Relaxed structures from a DFT study of the etch step (*O)2Si(OH)2 + HCl(g) → (*O)SiCl(OH)2 + *OH (HCl breaking the Si-O back bond) on α-quartz SiO2(0001) with 9.7 geminal silanols per nm²

They can include metastable forms and reference structures, such as a clean host or a free molecule. Learned potentials proposed many of the starting structures, and made any amorphous part.

A slab (ClH29O84Si35), relaxed in r2SCAN+rVV10 with the first 56 atoms held:
149
Lattice="12.8783 0 0 -6.4392 11.153 0 0 0 25" pbc="T T F"
O 4.898 0.035 6
H 0.004 0.703 6.009
O 0.299 1.628 6
H 8.283 2.296 6.009
O 8.578 3.221 6
H 3.683 3.89 6.009
O 3.978 4.815 6
H -0.916 5.483 6.009
O -0.621 6.408 6
H 7.363 7.076 6.009
O 7.658 8.001 6
H 2.764 8.669 6.009
O 3.058 9.595 6
H -1.836 10.263 6.009
H 6.634 0.006 6.192
H 2.035 1.599 6.192
H 10.314 3.192 6.192
H 5.714 4.786 6.192
H 1.115 6.379 6.192
H -3.484 7.972 6.192
H 4.794 9.565 6.192
O 7.541 0.274 6.441
O 2.942 1.867 6.441
O -1.658 3.46 6.441
O 6.621 5.053 6.441
O 2.022 6.647 6.441
O -2.578 8.24 6.441
O 5.701 9.833 6.441
Si 4.106 0.968 7.098
Si -0.493 2.562 7.098
Si 7.786 4.155 7.098
Si 3.187 5.748 7.098
Si -1.413 7.341 7.098
Si 6.866 8.935 7.098
Si 2.267 10.528 7.098
O 9.677 0.513 7.697
O 5.077 2.107 7.697
O 0.478 3.7 7.697
O 8.757 5.293 7.697
O 4.157 6.887 7.697
O -0.442 8.48 7.697
O -5.042 10.073 7.697
O -0.869 1.538 8.291
O 7.41 3.131 8.291
O 2.81 4.724 8.291
O -1.789 6.317 8.291
O 6.49 7.911 8.291
O 1.891 9.504 8.291
O -2.709 11.097 8.291
Si 10.744 0.739 8.89
Si 6.144 2.333 8.89
Si 1.545 3.926 8.89
Si -3.054 5.519 8.89
Si 5.225 7.113 8.89
Si 0.625 8.706 8.89
Si -3.974 10.299 8.89
O 6.611 0.912 9.488
O 2.018 2.505 9.48
O 10.295 4.098 9.482
O 5.697 5.693 9.486
O 1.103 7.287 9.485
O -3.499 8.879 9.484
O 4.776 10.472 9.484
O 10.064 1.574 10.095
O 5.467 3.169 10.095
O 0.869 4.761 10.096
O 9.147 6.353 10.095
O 4.545 7.947 10.095
O -0.054 9.541 10.095
O -4.652 11.134 10.095
Si 1.75 1.476 10.696
Si 10.025 3.069 10.698
Si 5.429 4.663 10.701
Si 0.833 6.256 10.699
Si -3.771 7.848 10.697
Si 4.506 9.441 10.698
Si -0.092 11.034 10.703
O 4.898 0.084 11.39
O 0.299 1.685 11.374
O 8.577 3.28 11.38
O 3.978 4.869 11.381
O -0.621 6.467 11.369
O 7.653 8.055 11.367
O 3.056 9.648 11.376
O 7.495 0.122 11.816
O 2.895 1.717 11.811
O -1.708 3.307 11.814
O 6.573 4.901 11.818
O 1.974 6.489 11.822
O -2.63 8.083 11.819
O 5.651 9.681 11.814
Si 4.186 1.035 12.489
Si -0.409 2.63 12.479
Si 7.869 4.222 12.489
Si 3.272 5.81 12.492
Si -1.328 7.405 12.481
Si 6.946 8.993 12.478
Si 2.352 10.591 12.485
O 9.866 0.529 12.988
O 5.257 2.126 12.997
O 0.657 3.729 12.981
O 8.935 5.319 12.997
O 4.34 6.902 13.001
O -0.262 8.505 12.984
O -4.859 10.091 12.976
O 3.717 0.219 13.806
O -0.853 1.802 13.794
O 7.419 3.392 13.801
O 2.819 4.976 13.802
O -1.768 6.568 13.791
O 6.502 8.166 13.79
O 1.898 9.766 13.798
Si 10.778 0.889 14.279
Si 6.172 2.484 14.288
Si 1.563 4.079 14.28
Si -3.022 5.672 14.285
Si 5.252 7.272 14.295
Si 0.647 8.86 14.28
Si -3.949 10.43 14.273
O 6.917 1.232 14.993
O 2.298 2.816 14.983
O -2.284 4.415 14.988
O 5.983 6.024 15.015
O 1.386 7.608 14.987
O -3.182 9.194 14.977
O 5.104 10.799 14.978
H 6.507 0.365 15.186
H 1.868 1.973 15.207
H 10.182 3.55 15.184
H 5.572 5.158 15.203
H 0.973 6.745 15.187
H -3.59 8.332 15.206
H 4.707 9.931 15.2
H -5.876 11.132 15.179
O 1.525 0.102 15.321
H 8.899 1.58 15.287
O 9.853 1.776 15.294
H 4.295 3.179 15.292
O 5.248 3.375 15.301
H -0.315 4.773 15.285
O 0.639 4.967 15.294
H 8.007 6.407 15.345
O 8.962 6.583 15.303
H 3.368 7.992 15.269
O 4.322 8.186 15.282
H -1.231 9.558 15.281
O -0.278 9.758 15.286
H -5.222 9.903 16.894
Cl 7.142 8.824 17.378

A slab (ClH29O84Si35), relaxed in r2SCAN+rVV10 with the first 56 atoms held:
149
Lattice="12.8783 0 0 -6.4392 11.153 0 0 0 25" pbc="T T F"
O 4.898 0.035 6
H 0.004 0.703 6.009
O 0.299 1.628 6
H 8.283 2.296 6.009
O 8.578 3.221 6
H 3.683 3.89 6.009
O 3.978 4.815 6
H -0.916 5.483 6.009
O -0.621 6.408 6
H 7.363 7.076 6.009
O 7.658 8.001 6
H 2.764 8.669 6.009
O 3.058 9.595 6
H -1.836 10.263 6.009
H 6.634 0.006 6.192
H 2.035 1.599 6.192
H 10.314 3.192 6.192
H 5.714 4.786 6.192
H 1.115 6.379 6.192
H -3.484 7.972 6.192
H 4.794 9.565 6.192
O 7.541 0.274 6.441
O 2.942 1.867 6.441
O -1.658 3.46 6.441
O 6.621 5.053 6.441
O 2.022 6.647 6.441
O -2.578 8.24 6.441
O 5.701 9.833 6.441
Si 4.106 0.968 7.098
Si -0.493 2.562 7.098
Si 7.786 4.155 7.098
Si 3.187 5.748 7.098
Si -1.413 7.341 7.098
Si 6.866 8.935 7.098
Si 2.267 10.528 7.098
O 9.677 0.513 7.697
O 5.077 2.107 7.697
O 0.478 3.7 7.697
O 8.757 5.293 7.697
O 4.157 6.887 7.697
O -0.442 8.48 7.697
O -5.042 10.073 7.697
O -0.869 1.538 8.291
O 7.41 3.131 8.291
O 2.81 4.724 8.291
O -1.789 6.317 8.291
O 6.49 7.911 8.291
O 1.891 9.504 8.291
O -2.709 11.097 8.291
Si 10.744 0.739 8.89
Si 6.144 2.333 8.89
Si 1.545 3.926 8.89
Si -3.054 5.519 8.89
Si 5.225 7.113 8.89
Si 0.625 8.706 8.89
Si -3.974 10.299 8.89
O 6.641 0.909 9.456
O 2.005 2.505 9.494
O 10.303 4.111 9.51
O 5.69 5.688 9.481
O 1.096 7.284 9.478
O -3.506 8.879 9.483
O 4.785 10.478 9.492
O 10.061 1.579 10.089
O 5.47 3.158 10.099
O 0.864 4.759 10.094
O 9.135 6.365 10.09
O 4.56 7.954 10.1
O -0.066 9.534 10.087
O -4.652 11.131 10.099
Si 1.732 1.471 10.707
Si 10.026 3.065 10.713
Si 5.422 4.656 10.695
Si 0.824 6.255 10.692
Si -3.773 7.856 10.705
Si 4.518 9.448 10.708
Si -0.106 11.036 10.664
O 4.868 0.128 11.286
O 0.278 1.658 11.384
O 8.568 3.274 11.376
O 3.961 4.846 11.357
O -0.625 6.46 11.373
O 7.675 8.096 11.418
O 3.055 9.656 11.368
O 7.448 0.1 11.811
O 2.865 1.711 11.837
O 6.564 4.901 11.813
O 1.972 6.496 11.802
O -2.617 8.096 11.81
O 5.651 9.693 11.839
O -1.72 3.27 11.852
Si 4.192 1.029 12.443
Si -0.432 2.566 12.52
Si 7.86 4.218 12.483
Si 3.262 5.798 12.463
Si -1.328 7.407 12.48
Si 6.948 9.024 12.531
Si 2.318 10.587 12.464
O 9.789 0.568 12.957
O 5.255 2.126 12.957
O 0.64 3.647 13.047
O 8.934 5.309 12.987
O 4.355 6.875 12.951
O -0.256 8.498 12.985
O -4.892 10.122 13.096
O 3.813 0.13 13.724
O -0.896 1.701 13.811
O 7.399 3.395 13.795
O 2.797 4.984 13.777
O -1.785 6.582 13.791
O 6.466 8.175 13.819
O 1.899 9.757 13.786
Si 10.658 0.902 14.278
Si 6.145 2.486 14.266
Si 1.575 4.064 14.304
Si -3.031 5.672 14.278
Si 5.223 7.246 14.27
Si 0.655 8.847 14.28
Si -3.868 10.438 14.318
O 6.887 1.237 14.981
O 2.365 2.86 15.035
O -2.286 4.432 14.997
O 5.958 6.01 15.006
O 1.401 7.59 14.975
O -3.173 9.154 15.008
H 4.362 9.821 15.026
O 4.72 10.738 15.083
H 6.482 0.37 15.177
O 9.782 1.884 15.247
H 2.018 1.963 15.238
H 10.174 3.564 15.178
H 5.556 5.135 15.181
H 0.991 6.723 15.174
H 3.293 7.882 15.233
O 4.237 8.132 15.232
H -3.591 8.283 15.169
H 8.831 1.676 15.3
H 4.257 3.186 15.264
O 5.214 3.38 15.266
H -0.303 4.782 15.295
O 0.651 4.976 15.301
H 7.967 6.382 15.286
O 8.921 6.574 15.281
H -1.21 9.522 15.315
O -0.26 9.734 15.303
O 1.857 0.277 15.395
H -5.122 11.061 16.119
H 5.542 10.591 16.48
Cl 6.325 10.36 17.534

A slab (ClH29O84Si35), relaxed in r2SCAN+rVV10 with the first 56 atoms held:
149
Lattice="12.8783 0 0 -6.4392 11.153 0 0 0 25" pbc="T T F"
O 4.898 0.035 6
H 0.004 0.703 6.009
O 0.299 1.628 6
H 8.283 2.296 6.009
O 8.578 3.221 6
H 3.683 3.89 6.009
O 3.978 4.815 6
H -0.916 5.483 6.009
O -0.621 6.408 6
H 7.363 7.076 6.009
O 7.658 8.001 6
H 2.764 8.669 6.009
O 3.058 9.595 6
H -1.836 10.263 6.009
H 6.634 0.006 6.192
H 2.035 1.599 6.192
H 10.314 3.192 6.192
H 5.714 4.786 6.192
H 1.115 6.379 6.192
H -3.484 7.972 6.192
H 4.794 9.565 6.192
O 7.541 0.274 6.441
O 2.942 1.867 6.441
O -1.658 3.46 6.441
O 6.621 5.053 6.441
O 2.022 6.647 6.441
O -2.578 8.24 6.441
O 5.701 9.833 6.441
Si 4.106 0.968 7.098
Si -0.493 2.562 7.098
Si 7.786 4.155 7.098
Si 3.187 5.748 7.098
Si -1.413 7.341 7.098
Si 6.866 8.935 7.098
Si 2.267 10.528 7.098
O 9.677 0.513 7.697
O 5.077 2.107 7.697
O 0.478 3.7 7.697
O 8.757 5.293 7.697
O 4.157 6.887 7.697
O -0.442 8.48 7.697
O -5.042 10.073 7.697
O -0.869 1.538 8.291
O 7.41 3.131 8.291
O 2.81 4.724 8.291
O -1.789 6.317 8.291
O 6.49 7.911 8.291
O 1.891 9.504 8.291
O -2.709 11.097 8.291
Si 10.744 0.739 8.89
Si 6.144 2.333 8.89
Si 1.545 3.926 8.89
Si -3.054 5.519 8.89
Si 5.225 7.113 8.89
Si 0.625 8.706 8.89
Si -3.974 10.299 8.89
O 6.594 0.909 9.496
O 2.044 2.533 9.538
O 10.304 4.101 9.481
O 5.704 5.698 9.489
O 1.115 7.292 9.482
O -3.492 8.886 9.489
O 4.773 10.464 9.465
O 10.061 1.573 10.092
O 5.475 3.171 10.098
O 0.857 4.774 10.084
O 9.149 6.365 10.097
O 4.491 7.932 10.068
O -0.054 9.54 10.1
O -4.661 11.152 10.07
Si 1.755 1.467 10.726
Si 10.018 3.069 10.69
Si 5.431 4.664 10.698
Si 0.844 6.264 10.696
Si -3.769 7.862 10.708
Si 4.436 9.427 10.657
Si -0.115 11.032 10.712
O 8.562 3.296 11.346
O 2.971 9.678 11.286
O 4.876 0.065 11.406
O 0.285 1.697 11.359
O 3.978 4.858 11.374
O -0.599 6.501 11.38
O 7.658 8.102 11.377
O 7.453 0.14 11.843
O -1.737 3.297 11.83
O 6.568 4.915 11.821
O 1.99 6.491 11.817
O -2.624 8.092 11.828
O 5.524 9.614 11.82
O 2.861 1.639 11.903
Si 6.894 9.049 12.447
Si 2.339 10.609 12.447
Si -0.427 2.622 12.473
Si 7.872 4.23 12.47
Si 3.281 5.8 12.487
Si -1.312 7.434 12.489
Si 4.174 0.965 12.552
O -4.994 10.264 12.806
O 9.865 0.541 12.939
O 5.22 2.095 13.049
O 0.618 3.746 12.97
O 8.941 5.32 12.987
O 4.364 6.877 12.998
O -0.261 8.535 13.029
H -5.241 10.818 13.562
O -0.843 1.767 13.783
O 7.43 3.375 13.764
O 2.815 4.952 13.787
O -1.753 6.583 13.791
O 6.501 8.232 13.792
O 1.956 9.749 13.762
O 3.825 0.087 13.867
Si 10.755 0.888 14.255
Si 6.194 2.477 14.287
Si 1.535 4.089 14.258
Si -3.031 5.715 14.271
Si 5.282 7.283 14.273
Si 0.738 8.826 14.276
O 1.491 7.532 14.892
O 6.973 1.238 14.984
O 2.218 2.806 14.976
O -2.335 4.476 15.043
O 6.072 6.056 14.978
O 4.982 10.777 15.002
H 1.053 6.685 15.117
H 4.559 9.907 15.138
H 8.887 1.63 15.241
O 9.839 1.837 15.224
H 1.696 2.034 15.237
H 10.155 3.583 15.16
H 5.68 5.184 15.179
H 7.988 6.514 15.227
O 8.945 6.697 15.222
O 1.632 0.08 15.292
H 6.572 0.393 15.256
O 5.334 3.422 15.311
H -0.333 4.828 15.262
O 0.627 4.994 15.276
H 3.378 7.904 15.262
O 4.326 8.131 15.294
Si -3.235 10.757 15.264
H 4.397 3.197 15.41
H -3.429 8.394 15.353
O -0.065 9.692 15.403
O -2.933 9.213 15.575
H -0.933 9.352 15.673
H -5.505 10.763 15.763
Cl 4.147 0.619 16.769

A slab (ClH29O84Si35), relaxed in r2SCAN+rVV10 with the first 56 atoms held:
149
Lattice="12.8783 0 0 -6.4392 11.153 0 0 0 25" pbc="T T F"
O 4.898 0.035 6
H 0.004 0.703 6.009
O 0.299 1.628 6
H 8.283 2.296 6.009
O 8.578 3.221 6
H 3.683 3.89 6.009
O 3.978 4.815 6
H -0.916 5.483 6.009
O -0.621 6.408 6
H 7.363 7.076 6.009
O 7.658 8.001 6
H 2.764 8.669 6.009
O 3.058 9.595 6
H -1.836 10.263 6.009
H 6.634 0.006 6.192
H 2.035 1.599 6.192
H 10.314 3.192 6.192
H 5.714 4.786 6.192
H 1.115 6.379 6.192
H -3.484 7.972 6.192
H 4.794 9.565 6.192
O 7.541 0.274 6.441
O 2.942 1.867 6.441
O -1.658 3.46 6.441
O 6.621 5.053 6.441
O 2.022 6.647 6.441
O -2.578 8.24 6.441
O 5.701 9.833 6.441
Si 4.106 0.968 7.098
Si -0.493 2.562 7.098
Si 7.786 4.155 7.098
Si 3.187 5.748 7.098
Si -1.413 7.341 7.098
Si 6.866 8.935 7.098
Si 2.267 10.528 7.098
O 9.677 0.513 7.697
O 5.077 2.107 7.697
O 0.478 3.7 7.697
O 8.757 5.293 7.697
O 4.157 6.887 7.697
O -0.442 8.48 7.697
O -5.042 10.073 7.697
O -0.869 1.538 8.291
O 7.41 3.131 8.291
O 2.81 4.724 8.291
O -1.789 6.317 8.291
O 6.49 7.911 8.291
O 1.891 9.504 8.291
O -2.709 11.097 8.291
Si 10.744 0.739 8.89
Si 6.144 2.333 8.89
Si 1.545 3.926 8.89
Si -3.054 5.519 8.89
Si 5.225 7.113 8.89
Si 0.625 8.706 8.89
Si -3.974 10.299 8.89
O 6.582 0.906 9.5
O 2.04 2.529 9.533
O 10.287 4.102 9.496
O 5.71 5.7 9.487
O 1.128 7.293 9.474
O -3.481 8.89 9.492
O 4.803 10.471 9.46
O 10.053 1.576 10.089
O 5.479 3.173 10.097
O 0.855 4.774 10.083
O 9.152 6.375 10.098
O 4.489 7.934 10.063
O -0.067 9.529 10.097
O -4.665 11.144 10.074
Si 4.44 9.433 10.644
Si 1.741 1.464 10.719
Si 10.006 3.066 10.705
Si 5.435 4.666 10.695
Si 0.845 6.267 10.686
Si -3.762 7.872 10.715
Si -0.145 11.02 10.706
O 2.96 9.718 11.217
O 0.267 1.694 11.339
O 4.834 0.036 11.379
O 8.56 3.293 11.386
O 3.975 4.857 11.359
O -0.596 6.523 11.36
O 7.671 8.141 11.386
O -1.74 3.298 11.836
O 6.567 4.921 11.821
O 1.981 6.481 11.819
O -2.62 8.094 11.844
O 5.499 9.595 11.836
O 7.406 0.115 11.855
O 2.842 1.638 11.9
Si 2.33 10.612 12.406
Si 4.144 0.934 12.534
Si -0.438 2.6 12.471
Si 7.85 4.228 12.502
Si 3.276 5.79 12.476
Si -1.303 7.435 12.492
Si 6.874 9.043 12.471
O 9.816 0.583 12.892
O -5.063 10.285 12.883
O 5.22 2.052 13.008
O 0.619 3.71 12.981
O 8.91 5.311 13.05
O 4.35 6.866 12.997
O -0.259 8.531 13.057
O 2.025 9.688 13.695
H -5.369 10.785 13.65
O -0.858 1.727 13.766
O 7.358 3.379 13.785
O 2.827 4.916 13.769
O -1.723 6.535 13.765
O 6.494 8.176 13.787
O 3.779 0.071 13.852
Si 10.71 0.879 14.221
Si 6.182 2.389 14.266
Si 1.54 4.071 14.256
Si -3.008 5.71 14.293
Si 5.269 7.25 14.279
Si 0.807 8.795 14.256
O 1.543 7.472 14.833
O 7.027 1.177 14.925
O 4.879 10.737 14.938
O 2.263 2.804 14.98
O 6.06 5.999 14.956
H 4.28 3.189 15.135
O -2.32 4.467 15.067
H 1.08 6.653 15.101
H 4.459 9.878 15.114
H 6.673 0.321 15.241
H 8.869 1.645 15.219
O 9.821 1.855 15.19
H 10.171 3.571 15.168
H -0.328 4.805 15.261
O 0.635 4.956 15.288
H 5.625 5.206 15.297
H 8.077 6.608 15.281
O -3.84 6.737 15.26
H 3.366 7.834 15.268
O 4.314 8.061 15.322
H 1.736 2.119 15.413
O 5.214 3.109 15.391
O 0.112 9.68 15.432
Si -2.932 10.749 15.364
H -3.154 8.427 15.469
O -2.565 9.198 15.598
H -0.75 9.359 15.751
Cl -4.917 11.034 15.878
H 4.577 1.354 16.329
O 4.429 0.403 16.413

A slab (ClH29O84Si35), relaxed in r2SCAN+rVV10 with the first 56 atoms held:
149
Lattice="12.8783 0 0 -6.4392 11.153 0 0 0 25" pbc="T T F"
O 4.898 0.035 6
H 0.004 0.703 6.009
O 0.299 1.628 6
H 8.283 2.296 6.009
O 8.578 3.221 6
H 3.683 3.89 6.009
O 3.978 4.815 6
H -0.916 5.483 6.009
O -0.621 6.408 6
H 7.363 7.076 6.009
O 7.658 8.001 6
H 2.764 8.669 6.009
O 3.058 9.595 6
H -1.836 10.263 6.009
H 6.634 0.006 6.192
H 2.035 1.599 6.192
H 10.314 3.192 6.192
H 5.714 4.786 6.192
H 1.115 6.379 6.192
H -3.484 7.972 6.192
H 4.794 9.565 6.192
O 7.541 0.274 6.441
O 2.942 1.867 6.441
O -1.658 3.46 6.441
O 6.621 5.053 6.441
O 2.022 6.647 6.441
O -2.578 8.24 6.441
O 5.701 9.833 6.441
Si 4.106 0.968 7.098
Si -0.493 2.562 7.098
Si 7.786 4.155 7.098
Si 3.187 5.748 7.098
Si -1.413 7.341 7.098
Si 6.866 8.935 7.098
Si 2.267 10.528 7.098
O 9.677 0.513 7.697
O 5.077 2.107 7.697
O 0.478 3.7 7.697
O 8.757 5.293 7.697
O 4.157 6.887 7.697
O -0.442 8.48 7.697
O -5.042 10.073 7.697
O -0.869 1.538 8.291
O 7.41 3.131 8.291
O 2.81 4.724 8.291
O -1.789 6.317 8.291
O 6.49 7.911 8.291
O 1.891 9.504 8.291
O -2.709 11.097 8.291
Si 10.744 0.739 8.89
Si 6.144 2.333 8.89
Si 1.545 3.926 8.89
Si -3.054 5.519 8.89
Si 5.225 7.113 8.89
Si 0.625 8.706 8.89
Si -3.974 10.299 8.89
O 6.597 0.906 9.489
O 2.044 2.531 9.537
O 10.302 4.105 9.492
O 5.708 5.701 9.492
O 1.123 7.294 9.479
O -3.481 8.89 9.49
O 4.79 10.469 9.466
O 10.055 1.577 10.087
O 5.48 3.167 10.101
O 0.856 4.773 10.084
O 9.147 6.376 10.097
O 4.476 7.931 10.057
O -0.068 9.533 10.094
O -4.662 11.146 10.075
Si 4.416 9.427 10.643
Si 1.743 1.465 10.722
Si 10.009 3.068 10.696
Si 5.427 4.662 10.697
Si 0.846 6.264 10.691
Si -3.762 7.874 10.715
Si -0.143 11.027 10.697
O 2.937 9.707 11.224
O 0.264 1.697 11.334
O 8.552 3.3 11.347
O 4.835 0.072 11.354
O 3.965 4.846 11.355
O -0.597 6.509 11.369
O 7.679 8.163 11.396
O -1.752 3.291 11.843
O 6.555 4.912 11.829
O 1.986 6.481 11.819
O -2.616 8.093 11.839
O 5.47 9.578 11.84
O 7.396 0.12 11.858
O 2.833 1.632 11.915
Si 2.313 10.609 12.412
Si 4.131 0.91 12.544
Si -0.445 2.594 12.472
Si 7.848 4.212 12.483
Si 3.274 5.777 12.481
Si -1.306 7.426 12.493
Si 6.853 9.048 12.472
O 9.806 0.577 12.89
O -5.133 10.325 12.889
O 0.607 3.699 12.995
O 8.909 5.295 13.032
O 4.361 6.839 13.002
O 5.172 2.003 13.12
O -0.259 8.519 13.057
H -5.551 10.892 13.549
O 7.388 3.328 13.748
O 2.001 9.704 13.714
O -0.859 1.703 13.758
O 2.814 4.907 13.768
O -1.742 6.537 13.771
O 6.496 8.173 13.785
O -2.694 11.088 13.777
Si 10.704 0.86 14.218
Si 6.181 2.421 14.316
Si 1.539 4.057 14.265
Si -3.018 5.688 14.282
Si 5.283 7.231 14.281
Si 0.798 8.783 14.263
O 1.556 7.464 14.822
O 4.878 10.716 14.925
O 7.013 1.21 15.006
O 2.246 2.788 14.999
O -2.317 4.446 15.047
O 6.079 6 14.972
H 1.097 6.642 15.091
H 4.469 9.849 15.095
H 8.87 1.63 15.232
O 9.825 1.832 15.201
H 10.172 3.552 15.156
H 5.681 5.136 15.194
H 6.606 0.39 15.334
H -0.33 4.804 15.255
O 0.634 4.952 15.293
H 8.044 6.55 15.264
O 9.007 6.688 15.261
H 3.375 7.822 15.257
O 4.321 8.057 15.312
Si -2.999 10.668 15.287
H 1.706 2.112 15.427
H 4.385 3.143 15.412
O 5.327 3.361 15.352
H -3.202 8.342 15.455
O 0.065 9.62 15.453
O -2.631 9.129 15.597
H -0.809 9.277 15.709
Cl -4.945 10.984 15.897
O 4.392 0.483 16.184
H 4.29 0.488 17.137

A slab (ClH29O84Si35), relaxed in r2SCAN+rVV10 with the first 56 atoms held:
149
Lattice="12.8783 0 0 -6.4392 11.153 0 0 0 25" pbc="T T F"
O 4.898 0.035 6
H 0.004 0.703 6.009
O 0.299 1.628 6
H 8.283 2.296 6.009
O 8.578 3.222 6
H 3.683 3.89 6.009
O 3.978 4.815 6
H -0.916 5.483 6.009
O -0.621 6.408 6
H 7.363 7.076 6.009
O 7.658 8.001 6
H 2.764 8.669 6.009
O 3.058 9.595 6
H -1.836 10.263 6.009
H 6.634 0.006 6.192
H 2.035 1.599 6.192
H 10.314 3.192 6.192
H 5.714 4.786 6.192
H 1.115 6.379 6.192
H -3.484 7.972 6.192
H 4.794 9.565 6.192
O 7.541 0.274 6.441
O 2.942 1.867 6.441
O -1.658 3.46 6.441
O 6.621 5.054 6.441
O 2.022 6.647 6.441
O -2.578 8.24 6.441
O 5.701 9.833 6.441
Si 4.106 0.968 7.098
Si -0.493 2.562 7.098
Si 7.786 4.155 7.098
Si 3.186 5.748 7.098
Si -1.413 7.342 7.098
Si 6.866 8.935 7.098
Si 2.267 10.528 7.098
O 9.677 0.514 7.697
O 5.077 2.107 7.697
O 0.478 3.7 7.697
O 8.757 5.293 7.697
O 4.157 6.887 7.697
O -0.442 8.48 7.697
O -5.042 10.073 7.697
O -0.869 1.538 8.291
O 7.41 3.131 8.291
O 2.81 4.724 8.291
O -1.789 6.317 8.291
O 6.49 7.911 8.291
O 1.891 9.504 8.291
O -2.709 11.097 8.291
Si 10.744 0.739 8.89
Si 6.144 2.333 8.89
Si 1.545 3.926 8.89
Si -3.054 5.519 8.89
Si 5.224 7.113 8.89
Si 0.625 8.706 8.89
Si -3.974 10.299 8.89
O 6.595 0.906 9.49
O 2.043 2.53 9.536
O 10.303 4.105 9.492
O 5.708 5.701 9.492
O 1.123 7.294 9.481
O -3.48 8.889 9.49
O 4.79 10.468 9.467
O 10.056 1.577 10.087
O 5.48 3.168 10.102
O 0.856 4.773 10.084
O 9.148 6.376 10.097
O 4.477 7.931 10.059
O -0.068 9.534 10.095
O -4.661 11.146 10.076
Si 4.418 9.427 10.645
Si 1.743 1.466 10.722
Si 10.01 3.068 10.696
Si 5.429 4.663 10.697
Si 0.847 6.264 10.692
Si -3.762 7.873 10.715
Si -0.142 11.028 10.699
O 2.939 9.706 11.226
O 0.266 1.698 11.336
O 8.553 3.301 11.349
O 4.837 0.07 11.362
O 3.967 4.847 11.356
O -0.596 6.509 11.368
O 7.678 8.16 11.394
O -1.75 3.291 11.843
O 6.557 4.913 11.828
O 1.986 6.48 11.82
O -2.617 8.093 11.839
O 5.473 9.58 11.84
O 7.399 0.122 11.857
O 2.836 1.636 11.912
Si 2.316 10.61 12.413
Si 4.133 0.917 12.545
Si -0.443 2.596 12.473
Si 7.851 4.214 12.484
Si 3.275 5.776 12.482
Si -1.305 7.426 12.493
Si 6.856 9.047 12.472
O 9.81 0.577 12.891
O -5.126 10.321 12.889
O 0.607 3.703 12.995
O 8.911 5.299 13.031
O 4.36 6.841 13.003
O 5.175 2.011 13.117
O -0.258 8.521 13.054
H -5.538 10.885 13.555
O 2.001 9.707 13.716
O -0.857 1.705 13.76
O 7.391 3.331 13.75
O 2.816 4.904 13.768
O -1.74 6.539 13.772
O 6.497 8.173 13.785
O -2.696 11.105 13.786
Si 10.706 0.863 14.219
Si 6.185 2.421 14.315
Si 1.54 4.056 14.266
Si -3.017 5.691 14.283
Si 5.284 7.231 14.281
Si 0.798 8.784 14.261
O 1.558 7.465 14.82
O 4.879 10.719 14.929
O 7.015 1.203 14.994
O 2.242 2.783 14.998
O -2.317 4.449 15.048
O 6.08 6 14.972
H 1.1 6.644 15.093
H 4.471 9.851 15.095
H 8.87 1.629 15.229
O 9.825 1.834 15.2
H 10.172 3.554 15.156
H 5.682 5.137 15.196
H 6.608 0.381 15.317
H -0.325 4.805 15.259
O 0.638 4.951 15.297
H 8.046 6.554 15.264
O 9.009 6.692 15.261
H 3.377 7.825 15.255
O 4.323 8.057 15.312
Si -3 10.675 15.292
H 1.698 2.117 15.436
H 4.398 3.128 15.438
O 5.336 3.356 15.36
H -3.199 8.349 15.459
O 0.06 9.617 15.45
O -2.626 9.134 15.596
H -0.821 9.278 15.69
Cl -4.947 10.977 15.897
O 4.389 0.488 16.194
H 4.342 0.426 17.15
